Relaxed surfaces of BiCs3O3 (P213)

Miller indices refer to the conventional cell with roughly a = 9.3 Å. A slab's termination, or an adsorbate's site, needn't be the most stable one. Unless it was free, the lattice is the bulk crystal's, which may come from another functional.

A (110) slab (8 Bi, 24 Cs and 24 O atoms), relaxed in r2SCAN:
56
Lattice="9.2641 0 0 0 13.1014 0 0 0 29.0309" pbc="T T F"
O 6.477 1.977 8.591
Cs 8.837 0.573 9.335
Cs 2.494 3.242 9.394
Bi 6.948 9.875 9.506
O 4.901 10.073 9.504
O 8.977 3.624 9.599
Cs 4.459 7.096 9.584
Bi 6.912 3.553 9.767
Cs 2.21 10.424 9.808
Cs 0.157 6.534 9.913
Cs 4.941 0.078 9.951
O 6.992 8.197 10.724
O 7.402 11.307 10.917
O 2.199 0.984 11.137
O 2.823 5.256 11.388
O 2.341 8.295 11.535
O 6.875 2.497 11.562
Cs 0.326 3.303 12.516
Cs 4.935 9.897 12.582
Bi 2.402 6.672 12.815
Cs 4.348 2.962 12.947
Cs 6.796 6.307 12.865
Cs 8.945 9.455 12.863
Bi 2.267 12.986 12.877
Cs 7.143 0.113 13.036
O 0.379 6.369 13.012
O 4.308 12.848 13.1
O 1.929 1.359 14.272
O 6.561 8.467 14.759
O 8.94 10.08 15.931
O 5.011 3.457 16.019
Cs 2.511 9.713 15.995
Cs 8.98 6.864 16.084
Cs 4.313 0.371 16.168
Bi 7.034 3.154 16.216
Cs 2.164 3.519 16.166
Bi 6.899 9.941 16.154
Cs 0.303 13.031 16.448
Cs 4.958 6.523 16.515
O 6.973 1.531 17.496
O 2.243 7.329 17.469
O 7.455 4.57 17.643
O 6.831 8.842 17.894
O 2.77 11.621 18.114
O 2.36 1.629 18.307
Cs 4.789 3.292 19.117
Cs 0.309 9.748 19.08
Cs 6.842 12.503 19.223
Bi 2.28 6.274 19.264
Cs 9.091 2.73 19.446
O 4.345 6.202 19.432
O 0.269 12.855 19.527
Bi 2.316 13.053 19.525
Cs 7.126 6.584 19.637
Cs 4.205 9.253 19.696
O 1.845 7.849 20.439

A (221) slab (16 Bi, 48 Cs and 48 O atoms), relaxed in r2SCAN with the first 53 atoms held:
112
Lattice="13.1014 0 0 6.5507 19.6522 0 0 0 30.7122" pbc="T T F"
O 18.287 17.708 12.638
Cs 13.101 11.055 12.7
Cs 6.782 3.121 12.931
O 11.999 8.169 12.939
Bi 16.377 13.195 12.919
Bi 9.732 13.039 12.963
Cs 13.101 3.352 13.258
O 7.963 8.479 13.377
O 9.516 15.041 13.393
Cs 9.826 5.872 13.466
O 4.876 8.042 13.501
Cs 3.688 5.184 13.66
Cs 12.741 15.045 13.673
O 4.95 12.765 14.036
O 6.813 5.688 14.167
Cs 6.551 15.405 14.183
O 14.964 13.028 14.407
Cs 9.826 17.7 14.366
Bi 13.195 7.58 14.507
Cs 16.146 17.314 14.475
O 4.64 2.273 14.607
Bi 6.551 7.674 14.64
O 10.929 12.512 14.553
Cs 16.377 10.187 15.047
O 9.564 0.435 15.127
Cs 10.187 9.586 15.217
Cs 19.24 19.377 15.204
O 13.411 9.407 15.432
O 11.736 6.79 15.726
Cs 6.551 0.138 15.788
Bi 9.826 2.277 16.007
Cs 6.782 11.855 16.019
O 11.999 16.904 16.028
Bi 3.182 2.121 16.052
Cs 13.101 12.087 16.346
O 2.966 4.123 16.481
O 7.963 17.213 16.465
Cs 9.826 14.606 16.554
O 17.977 16.776 16.589
Cs 16.789 13.918 16.748
Cs 6.19 4.127 16.761
O 11.501 1.848 17.124
Cs 13.101 4.487 17.271
O 6.813 14.422 17.255
O 8.414 2.11 17.495
Cs 3.275 6.782 17.454
O 4.378 1.594 17.641
Cs 9.595 6.397 17.563
Bi 13.195 16.314 17.596
O 4.64 11.007 17.695
Bi 6.551 16.408 17.728
Cs 16.377 18.921 18.135
O 9.564 9.169 18.215
Cs 9.942 0.739 8.26
Cs 9.3 19.513 8.546
O 10.648 3.586 8.581
Cs 6.048 1.903 9.093
O 3.097 2.459 9.088
Cs 13.065 2.386 9.626
Bi 3.286 4.395 9.77
O 18.46 19.1 9.835
Bi 9.484 4.154 10.138
Cs 13.448 13.894 10.081
O 14.524 19.387 10.147
O 9.582 6.217 10.326
Cs 16.405 16.995 10.334
O 11.356 18.936 10.253
Cs 12.511 6.129 10.46
Cs 10.238 16.013 10.693
O 13.323 16.5 10.841
O 4.956 4.049 10.936
Cs 6.624 6.551 11.14
O 1.836 4.362 11.232
Cs 9.845 8.895 11.307
Bi 13.074 18.499 11.314
Bi 6.603 18.493 11.369
O 11.217 13.265 11.517
O 10.91 3.761 11.597
Cs 15.931 8.557 11.706
O 16.146 11.318 12.042
Cs 3.259 1.462 12.069
Cs 10.18 0.865 12.218
O 0.313 0.667 12.27
Cs 6.072 10.734 12.294
O 13.42 18.228 18.368
Cs 12.677 8.57 18.467
Cs 10.293 18.061 18.469
O 11.703 15.533 18.721
O 5.611 6.025 18.84
Cs 6.538 8.907 18.785
Cs 0.451 1.099 18.946
Bi 9.67 11.117 18.947
Bi 16.219 10.704 19.079
O 15.6 12.645 19.143
Cs 6.49 1.166 19.441
O 14.509 6.15 19.508
O 11.397 5.861 19.65
Cs 3.296 3.731 19.771
Cs 10.215 3.217 19.863
O 11.468 10.873 19.864
Cs 5.977 12.835 19.876
O 13.161 3.421 20.137
Cs 13.015 13.248 20.361
O 8.302 10.857 20.459
Bi 6.674 5.533 20.576
O 4.379 10.461 20.683
Bi 13.074 5.394 20.772
Cs 9.818 8.283 21.173
O 6.833 7.437 21.34
Cs 3.683 7.388 21.479
O 5.07 4.835 21.579
Cs 6.501 9.971 22.433

A (111) slab (8 Bi, 24 Cs and 24 O atoms), relaxed in r2SCAN with the first 24 atoms held:
56
Lattice="13.1014 0 0 6.5507 11.3462 0 0 0 27.4549" pbc="T T F"
O 4.95 1.282 11.878
O 9.516 3.646 11.878
O 5.186 6.418 11.878
Cs 12.741 3.574 12.149
Cs 16.737 9.247 12.149
Cs 9.826 9.872 12.149
O 10.929 0.897 12.307
O 1.863 1.433 12.307
O 6.86 9.016 12.307
Cs 6.551 3.782 12.738
Cs 16.146 5.54 13.539
Cs 9.826 5.94 13.539
Cs 13.333 11.213 13.539
Cs 0 0 13.916
Cs 3.688 1.653 14.802
Cs 9.826 2.367 14.802
Cs 6.138 7.326 14.802
O 11.999 4.722 14.921
O 16.114 8.03 14.921
O 11.191 9.94 14.921
O 6.813 2 15.426
O 4.876 4.446 15.426
O 7.963 4.9 15.426
Cs 13.101 7.564 15.476
Cs 13.459 3.371 8.387
Cs 9.291 9.351 8.387
Cs 16.554 9.971 8.387
O 3.022 0.457 9.549
O 11.195 2.388 9.549
Cs 10.246 5.317 9.546
Cs 16.475 6.215 9.546
O 5.436 8.501 9.549
Cs 12.583 11.161 9.546
O 13.309 5.728 9.715
O 11.407 8.303 9.715
O 14.588 8.662 9.715
Cs 0 0 10.315
Bi 13.101 7.564 10.644
Bi 9.731 1.839 10.932
Bi 3.277 1.999 10.932
Bi 6.643 7.508 10.932
Bi 13.349 3.778 16.196
Bi 9.699 9.242 16.196
Bi 16.256 9.672 16.196
Bi 6.551 3.782 16.434
O 11.985 2.457 16.914
O 18.083 9.151 16.914
O 9.237 11.085 16.914
Cs 10.335 5.264 17.537
Cs 16.477 6.319 17.537
Cs 12.492 11.11 17.537
O 13.392 5.305 17.573
O 11 8.442 17.573
O 14.912 8.946 17.573
Cs 0 0 18.092
Cs 13.101 7.564 19.213

A (320) slab (16 Bi, 48 Cs and 48 O atoms), relaxed in r2SCAN with the first 57 atoms held:
112
Lattice="9.2641 0 0 0 33.4022 0 0 0 30.1564" pbc="T T F"
Bi 6.882 14.866 12.624
Bi 2.25 31.383 12.587
Cs 0.292 1.366 12.843
O 4.28 31.12 12.802
Cs 7.112 31.43 12.832
O 7.353 9.468 12.936
O 2.349 6.355 13.137
Cs 4.377 0.931 13.177
Cs 4.34 18.39 13.329
O 6.544 26.56 13.522
Cs 0.255 17.915 13.602
O 4.984 21.516 13.638
O 2.283 12.33 13.749
Cs 6.785 4.27 13.845
Bi 7.014 21.216 13.798
Cs 2.153 21.424 13.936
Bi 2.382 4.478 13.982
O 6.915 13.364 14.031
O 0.352 4.178 14.142
Cs 4.887 7.779 14.179
O 1.912 32.537 14.258
Cs 8.972 7.304 14.452
O 6.982 19.339 14.643
Cs 9.009 24.763 14.603
O 2.72 16.226 14.844
Cs 4.924 24.328 14.937
Cs 2.48 27.666 14.948
O 8.912 27.976 14.978
Bi 2.25 10.828 15.157
Bi 6.882 27.713 15.193
O 4.28 10.565 15.371
Cs 7.112 10.875 15.402
Cs 0.292 14.213 15.413
O 7.353 22.315 15.506
Cs 4.377 13.778 15.747
O 2.349 19.202 15.707
Cs 4.34 31.237 15.898
O 6.544 6.004 16.092
O 4.984 0.96 16.207
Cs 0.255 30.762 16.171
O 2.283 25.177 16.318
Bi 7.014 0.661 16.368
Cs 6.785 17.117 16.414
Cs 2.153 0.869 16.505
Bi 2.382 17.325 16.552
O 6.915 26.211 16.601
O 0.352 17.026 16.712
Cs 4.887 20.626 16.748
O 1.912 11.982 16.828
Cs 8.972 20.151 17.021
Cs 9.009 4.208 17.173
O 6.982 32.186 17.213
O 2.72 29.073 17.413
Cs 4.924 3.773 17.507
Cs 2.48 7.111 17.518
O 8.912 7.421 17.548
Bi 2.25 23.675 17.726
Cs 4.716 26.068 7.737
Cs 9.077 24.961 8.447
Bi 6.937 28.799 8.621
O 4.876 28.813 8.671
O 6.507 0.611 8.763
O 2.384 25.64 9.147
Cs 2.171 28.586 9.285
Cs 8.865 32.517 9.341
O 7.115 26.857 9.351
Cs 4.858 31.902 9.679
Cs 2.463 1.874 9.793
O 8.937 2.217 10.044
Bi 6.882 1.981 10.191
O 7.333 29.928 10.295
Cs 4.459 5.555 10.827
Cs 0.163 4.937 11.024
O 6.669 13.598 11.081
Bi 6.94 8.363 11.241
Bi 2.306 25.118 11.159
O 2.266 32.863 11.15
O 4.885 8.507 11.257
O 0.278 24.746 11.324
Cs 6.695 24.804 11.382
Cs 2.209 8.754 11.707
O 6.921 0.621 11.764
Cs 4.963 28.383 11.774
O 2.394 27.027 11.869
Cs 8.857 11.992 11.954
Cs 8.876 27.838 11.952
O 7.02 6.465 12.07
O 2.756 3.478 12.232
Cs 4.968 11.528 12.302
Cs 2.392 14.703 12.347
O 8.919 15.275 12.64
Bi 6.88 7.215 17.714
O 4.294 23.28 17.688
Cs 7.029 23.822 18.008
O 7.285 1.759 18.104
Cs 0.351 27.034 18.066
O 2.479 32.046 18.331
Cs 4.217 26.565 18.403
O 2.086 2.56 18.785
Cs 6.863 29.939 18.783
O 0.275 30.081 19.12
Bi 2.335 30.153 19.132
O 6.959 5.788 19.238
Cs 4.581 0.435 19.268
O 2.038 24.947 19.268
Cs 0.039 33.197 19.427
O 2.328 5.549 19.826
Cs 0.041 7.102 20.42
Cs 7.226 3.208 20.471
Bi 2.392 3.573 20.516
O 4.447 3.423 20.607
Cs 4.815 6.225 21.073

A (100) slab (8 Bi, 24 Cs and 24 O atoms), relaxed in r2SCAN:
56
Lattice="9.2641 0 0 0 9.2641 0 0 0 34.3981" pbc="T T F"
Cs 0.615 0.119 8.151
Cs 8.906 4.354 8.251
O 1.885 2.682 8.372
O 8.999 6.923 9.807
Cs 2.604 6.713 10.145
Bi 6.952 6.941 10.141
O 2.523 0.306 10.335
Bi 2.176 2.345 10.346
O 6.7 4.908 10.29
Cs 6.619 2.191 10.638
O 0.134 2.266 10.755
O 6.919 7.358 12.162
Cs 0.274 8.909 12.302
Cs 9.047 4.873 12.355
Cs 4.347 8.983 12.795
Cs 4.957 4.938 12.882
O 2.332 6.504 12.966
O 5.049 2.249 14.409
Cs 2.199 2.457 14.7
Bi 7.067 2.251 14.825
O 7.364 4.288 14.865
O 1.956 8.893 14.945
Bi 2.294 6.865 14.99
Cs 7.138 7.129 15.026
O 4.327 6.907 15.312
Cs 4.378 0.286 16.906
O 6.988 1.918 16.856
Cs 4.924 4.368 16.949
Cs 0.292 0.264 17.449
O 2.356 2.714 17.543
Cs 9.01 4.346 17.492
O 8.959 6.989 19.086
Cs 2.506 6.767 19.372
Bi 6.926 7.031 19.408
O 2.732 0.344 19.533
O 6.588 5.003 19.453
Bi 2.435 2.381 19.573
Cs 6.831 2.175 19.698
O 0.417 2.384 19.989
O 6.964 7.392 21.432
Cs 0.325 8.958 21.516
Cs 8.979 4.913 21.604
Cs 4.415 9.024 22.043
Cs 4.906 4.987 22.096
O 2.287 6.538 22.236
O 4.766 2.366 23.643
Cs 1.987 2.441 23.76
Bi 6.808 2.287 24.052
O 7.155 4.326 24.063
O 2.068 8.988 24.108
Bi 2.32 6.955 24.257
Cs 7.236 7.183 24.253
O 4.367 6.973 24.591
O 6.517 1.95 26.026
Cs 4.274 0.278 26.147
Cs 5.247 4.513 26.247

A (210) slab (12 Bi, 36 Cs and 36 O atoms), relaxed in r2SCAN with the first 44 atoms held:
84
Lattice="9.2641 0 0 0 20.7152 0 0 0 31.486" pbc="T T F"
O 6.915 20.175 12.407
Cs 0.255 4.029 12.545
O 4.984 7.597 13.028
Bi 7.014 7.28 13.149
Bi 2.25 17.519 13.209
Cs 2.153 7.47 13.311
O 4.28 17.231 13.389
O 6.544 12.616 13.538
Cs 7.112 17.535 13.458
O 2.72 2.199 13.568
O 6.982 5.313 13.755
Cs 0.292 0.13 13.883
Cs 4.377 20.373 14.16
Cs 9.009 10.7 14.388
Cs 4.924 10.227 14.666
O 2.349 5.045 14.793
O 7.353 8.159 14.98
O 1.912 18.456 15.01
Cs 2.48 13.538 15.09
Cs 6.785 2.888 15.237
O 8.912 13.842 15.159
Bi 6.882 13.554 15.339
Bi 2.382 3.078 15.399
O 0.352 2.76 15.521
Cs 4.887 6.329 16.003
O 2.283 10.898 16.141
Cs 8.972 5.823 16.215
O 6.915 11.889 16.55
Cs 4.34 16.964 16.476
Cs 0.255 16.458 16.688
O 4.984 20.026 17.171
Bi 7.014 19.709 17.292
Bi 2.25 9.233 17.352
O 4.28 8.945 17.532
Cs 2.153 19.899 17.454
Cs 7.112 9.249 17.601
O 6.544 4.33 17.681
O 2.72 14.628 17.711
O 6.982 17.742 17.898
Cs 0.292 12.56 18.026
Cs 4.377 12.087 18.303
Cs 9.009 2.414 18.531
Cs 4.924 1.941 18.809
O 2.349 17.474 18.936
Cs 4.699 12.944 7.719
Cs 9.061 11.764 8.279
Bi 6.942 15.506 8.96
O 4.884 15.564 9.002
O 2.365 12.374 9.055
O 6.655 0.063 9.513
O 7.072 13.489 9.451
Cs 2.18 15.264 9.602
Cs 8.868 19.071 10.115
Cs 4.951 18.526 10.375
O 7.348 16.417 10.762
Cs 2.437 1.029 10.912
Bi 2.304 11.568 10.974
O 0.278 11.184 11.088
Bi 6.911 1.141 11.192
Cs 6.708 11.135 11.19
O 8.96 1.473 11.251
O 2.394 13.359 11.947
Cs 4.982 14.651 12.009
O 2.276 19.179 11.987
Cs 8.87 14.094 12.131
Cs 4.524 4.513 12.416
O 1.869 10.329 18.996
Cs 2.414 5.477 19.069
Cs 6.85 15.21 19.069
O 7.358 20.485 19.173
O 8.95 5.359 19.309
Bi 6.91 5.239 19.499
O 0.24 15.374 19.519
Bi 2.3 15.49 19.533
O 2.34 2.83 20.118
Cs 4.75 18.895 20.123
Cs 9.1 18.225 20.274
O 6.888 3.576 20.75
Bi 2.226 1.167 21.363
O 4.269 0.84 21.522
Cs 7.115 0.957 21.734
Cs 0.195 4.386 22.129
Cs 4.402 3.58 22.615
O 1.854 2.286 23.002

A (210) slab (20 Bi, 60 Cs and 60 O atoms), relaxed in r2SCAN with the first 44 atoms held:
140
Lattice="9.2641 0 0 0 20.7152 0 0 0 39.7721" pbc="T T F"
O 6.915 11.889 16.55
Cs 0.255 16.458 16.688
O 4.984 20.026 17.171
Bi 7.014 19.709 17.292
Bi 2.25 9.233 17.352
O 4.28 8.945 17.532
Cs 2.153 19.899 17.454
Cs 7.112 9.249 17.601
O 6.544 4.33 17.681
O 2.72 14.628 17.711
O 6.982 17.742 17.898
Cs 0.292 12.56 18.026
Cs 4.377 12.087 18.303
Cs 9.009 2.414 18.531
Cs 4.924 1.941 18.809
O 2.349 17.474 18.936
O 7.353 20.588 19.123
Cs 2.48 5.252 19.234
O 1.912 10.17 19.153
O 8.912 5.556 19.302
Cs 6.785 15.317 19.38
Bi 6.882 5.268 19.483
Bi 2.382 15.507 19.542
O 0.352 15.19 19.664
Cs 4.887 18.758 20.146
O 2.283 2.612 20.284
Cs 8.972 18.252 20.358
Cs 4.34 8.678 20.619
O 6.915 3.603 20.693
Cs 0.255 8.172 20.831
O 4.984 11.74 21.314
Bi 7.014 11.423 21.435
Bi 2.25 0.947 21.495
Cs 2.153 11.613 21.598
O 4.28 0.659 21.675
Cs 7.112 0.963 21.744
O 6.544 16.76 21.824
O 2.72 6.342 21.854
O 6.982 9.456 22.041
Cs 0.292 4.274 22.169
Cs 4.377 3.801 22.446
Cs 9.009 14.843 22.674
Cs 4.924 14.37 22.952
O 2.349 9.188 23.079
Cs 4.637 12.719 7.692
Cs 8.969 11.542 8.287
Bi 6.89 15.286 8.886
O 4.833 15.394 8.94
O 2.288 12.207 9.001
O 6.98 13.284 9.422
Cs 2.123 15.052 9.56
Cs 9.064 18.723 10.172
Cs 4.809 18.173 10.407
O 7.325 16.221 10.664
Cs 2.413 0.975 10.842
O 8.937 1.021 10.828
Bi 6.894 0.873 10.945
Bi 2.257 11.422 10.932
O 0.233 11.077 11.073
Cs 6.666 10.954 11.266
O 2.223 19.002 11.816
O 2.376 13.224 11.891
O 6.863 19.731 11.866
Cs 4.965 14.487 11.995
Cs 8.828 13.965 12.124
Cs 4.652 4.263 12.374
Cs 9.088 3.733 12.487
O 6.567 2.026 12.588
O 4.942 7.578 13.107
Bi 6.974 7.279 13.166
Bi 2.234 17.465 13.198
Cs 2.241 7.48 13.283
O 4.274 17.188 13.299
O 2.536 2.134 13.363
Cs 7.093 17.406 13.367
O 6.567 12.531 13.565
Cs 0.142 0.097 13.772
O 6.941 5.358 13.89
Cs 4.461 20.417 13.974
Cs 9.042 10.719 14.363
O 2.307 5.01 14.513
Cs 4.893 10.221 14.704
O 7.376 8.242 14.945
O 1.95 18.529 14.93
Cs 2.444 13.543 14.99
Bi 2.341 3.06 15.188
O 8.838 13.902 15.183
Cs 6.733 2.744 15.326
Bi 6.828 13.538 15.35
O 0.334 2.743 15.466
Cs 4.87 6.278 16.003
O 2.26 10.875 16.114
Cs 8.946 5.774 16.16
Cs 4.325 16.98 16.464
O 1.918 1.892 23.295
O 7.365 12.287 23.268
Cs 2.49 17.62 23.397
Cs 6.776 7.063 23.508
O 8.899 17.991 23.461
Bi 6.861 17.732 23.614
Bi 2.377 7.223 23.683
O 0.347 6.894 23.797
O 2.269 14.973 24.236
Cs 4.9 10.509 24.281
Cs 8.942 9.987 24.481
Cs 4.278 0.357 24.783
Cs 0.267 20.568 24.908
O 6.821 16.165 24.953
Bi 2.243 13.308 25.487
O 4.96 3.359 25.588
Bi 6.979 2.991 25.699
Cs 2.118 3.355 25.698
O 4.295 13.117 25.668
Cs 7.098 13.39 25.923
O 6.535 8.479 25.99
O 2.724 18.763 26.043
O 6.905 1.056 26.417
Cs 0.31 16.611 26.359
Cs 8.995 6.551 26.772
Cs 4.173 15.974 26.755
Cs 4.936 6.149 27.016
O 2.31 0.928 27.234
O 1.812 14.347 27.159
Cs 2.403 9.577 27.28
Cs 6.809 19.168 27.33
O 7.387 3.886 27.502
O 8.951 9.528 27.586
Bi 6.914 9.408 27.791
O 0.227 19.462 27.781
Bi 2.273 19.655 27.841
O 2.332 6.973 28.333
Cs 4.68 2.308 28.482
Cs 9.033 1.573 28.619
O 6.889 7.754 29.045
Bi 2.232 5.326 29.601
O 4.276 5.036 29.773
Cs 7.109 5.117 30.008
Cs 0.201 8.552 30.393
Cs 4.405 7.743 30.874
O 1.852 6.457 31.233

A (201) slab (12 Bi, 36 Cs and 36 O atoms), relaxed in r2SCAN with the first 38 atoms held:
84
Lattice="9.2641 0 0 0 20.7152 0 0 0 30.6256" pbc="T T F"
Cs 0.255 16.686 12.548
O 6.982 18.439 12.746
O 8.912 13.676 12.894
Cs 2.48 13.392 13.022
Bi 6.882 13.554 13.212
Bi 2.25 3.018 13.271
Cs 7.112 3.18 13.461
O 4.28 2.896 13.588
O 2.349 18.848 13.737
Cs 4.887 20.601 13.935
O 1.912 4.849 14.15
Cs 9.009 10.7 14.163
Cs 8.972 20.324 14.408
O 2.72 15.836 14.464
Cs 4.924 10.488 14.668
O 4.984 7.401 14.936
Bi 7.014 7.221 15.224
Cs 2.153 7.47 15.24
O 6.915 12.948 15.179
O 2.283 11.91 15.447
Cs 6.785 17.389 15.386
Bi 2.382 17.638 15.402
O 0.352 17.457 15.69
Cs 0.292 14.37 15.957
Cs 4.34 4.534 16.218
O 7.353 9.022 16.161
Cs 4.377 14.158 16.463
O 6.544 20.009 16.476
Cs 0.255 4.257 16.691
O 6.982 6.01 16.889
O 8.912 1.247 17.038
Cs 2.48 0.963 17.165
Bi 6.882 1.125 17.355
Bi 2.25 11.304 17.414
Cs 7.112 11.466 17.604
O 4.28 11.183 17.731
O 2.349 6.419 17.88
Cs 4.887 8.172 18.078
Cs 0.538 8.368 8.372
O 6.48 3.69 8.52
Cs 2.553 5.183 8.946
O 8.997 5.526 9.018
Bi 6.932 5.532 9.207
Cs 8.85 2.605 9.705
O 1.859 10.659 9.726
Cs 8.81 12.091 10.282
Cs 4.993 2.295 10.431
O 2.523 7.638 10.398
O 4.862 19.8 11.015
Bi 6.92 19.65 11.057
O 6.859 4.969 11.222
O 2.258 3.491 11.27
Bi 2.122 9.44 11.317
Cs 2.209 20.357 11.275
Cs 6.554 9.078 11.392
O 0.066 9.177 11.586
Cs 0.251 6.124 11.9
O 7.379 0.723 11.953
Cs 4.436 17.078 12.134
Cs 4.292 5.918 12.308
O 6.6 11.704 12.38
O 1.968 13.154 18.246
Cs 8.924 18.94 18.318
Cs 9.068 7.78 18.492
O 2.747 3.42 18.672
Cs 4.883 18.734 18.726
O 4.698 15.681 19.039
Cs 1.922 15.78 19.233
Bi 6.754 15.419 19.309
O 6.89 0.652 19.355
Cs 6.841 4.501 19.351
O 2.227 19.889 19.404
O 0.23 5.058 19.61
Bi 2.288 5.209 19.569
Cs 0.361 1.848 20.194
O 7.155 17.22 20.228
Cs 4.178 12.767 20.343
Cs 4.218 1.538 20.92
O 6.491 14.199 20.9
Bi 2.299 19.326 21.419
O 4.365 19.332 21.607
Cs 7.185 19.676 21.68
O 1.848 0.453 22.105
Cs 5.17 16.491 22.254

A (301) slab (16 Bi, 48 Cs and 48 O atoms), relaxed in r2SCAN with the first 62 atoms held:
112
Lattice="9.2641 0 0 0 29.2957 0 0 0 31.8474" pbc="T T F"
Cs 8.972 12.814 12.446
Cs 4.377 27.508 12.423
O 7.353 22.381 12.851
O 2.72 8.38 13.137
Cs 4.34 17.946 13.542
Cs 9.009 3.252 13.565
Cs 6.785 10.047 13.83
Bi 2.382 10.295 13.81
Bi 2.25 24.818 13.768
Cs 7.112 25.005 13.933
Cs 0.255 17.739 14.049
O 6.982 19.502 13.997
Cs 4.924 3.114 14.096
O 0.352 10.157 14.121
O 4.28 24.742 14.1
O 6.915 5.622 14.253
O 1.912 26.754 14.379
O 6.544 12.795 14.539
O 2.283 4.632 14.665
O 4.984 0.096 14.797
Cs 0.292 7.139 14.822
O 8.912 14.807 14.818
O 2.349 20.047 14.921
Cs 4.887 21.81 14.869
Cs 2.48 14.544 14.984
Cs 2.153 0.207 15.088
Bi 6.882 14.732 15.149
Bi 7.014 29.254 15.107
Cs 4.377 7.001 15.353
Cs 8.972 21.603 15.376
O 7.353 1.874 15.781
O 2.72 17.168 16.067
Cs 9.009 12.041 16.495
Cs 4.34 26.735 16.472
Bi 2.25 4.311 16.698
Bi 2.382 19.084 16.74
Cs 6.785 18.835 16.76
Cs 7.112 4.498 16.863
O 6.982 28.291 16.927
O 4.28 4.235 17.029
Cs 4.924 11.903 17.025
Cs 0.255 26.527 16.979
O 0.352 18.946 17.05
O 6.915 14.41 17.182
O 1.912 6.247 17.309
O 6.544 21.584 17.468
O 2.283 13.42 17.595
O 4.984 8.885 17.727
O 8.912 23.596 17.748
Cs 4.887 1.303 17.798
Cs 0.292 15.928 17.752
Cs 2.48 23.333 17.914
O 2.349 28.836 17.85
Bi 7.014 8.747 18.037
Cs 2.153 8.996 18.017
Bi 6.882 23.52 18.079
Cs 8.972 1.096 18.305
Cs 4.377 15.79 18.282
O 7.353 10.662 18.71
O 2.72 25.957 18.996
Cs 4.34 6.228 19.401
Cs 9.009 20.83 19.424
Cs 0.586 0.13 8.187
O 6.503 24.796 8.953
O 1.928 2.574 9.218
Cs 2.585 26.34 9.186
O 9.029 26.685 9.187
Bi 6.964 26.714 9.374
Cs 8.901 4.115 9.546
Cs 8.867 23.906 10.321
O 2.569 28.964 10.294
Cs 6.601 1.261 11.025
Bi 2.173 1.578 10.961
Cs 0.838 8.896 11.015
Cs 5.008 23.694 11.05
O 0.116 1.364 11.25
O 6.904 26.421 11.447
O 6.691 3.975 11.665
O 2.271 24.99 11.719
O 8.978 6.087 11.874
Cs 0.28 27.686 11.97
Cs 2.611 5.668 12.065
O 2.077 11.292 12.066
O 4.853 20.576 12.101
Bi 6.935 5.938 12.207
Bi 6.913 20.481 12.175
Cs 2.219 21.201 12.279
Bi 2.303 13.104 19.641
Cs 6.851 27.137 19.569
O 0.221 27.761 19.746
Bi 2.28 27.857 19.672
O 6.709 7.751 19.781
Cs 7.243 13.374 19.783
Cs 4.912 20.652 19.877
O 4.346 12.956 19.973
O 6.903 23.348 20.128
O 2.059 15.068 20.183
O 2.272 21.917 20.401
O 4.748 17.679 20.597
Cs 5.47 10.146 20.833
Cs 1.969 17.781 20.822
Cs 0.376 24.644 20.798
Bi 6.805 17.464 20.887
Cs 4.235 24.432 21.527
O 7.201 19.374 21.553
Cs 4.269 14.927 22.301
Bi 2.332 21.624 22.473
O 6.56 16.468 22.629
O 4.397 21.653 22.661
Cs 7.217 21.998 22.661
O 1.871 23.542 22.894
Cs 5.218 18.912 23.66
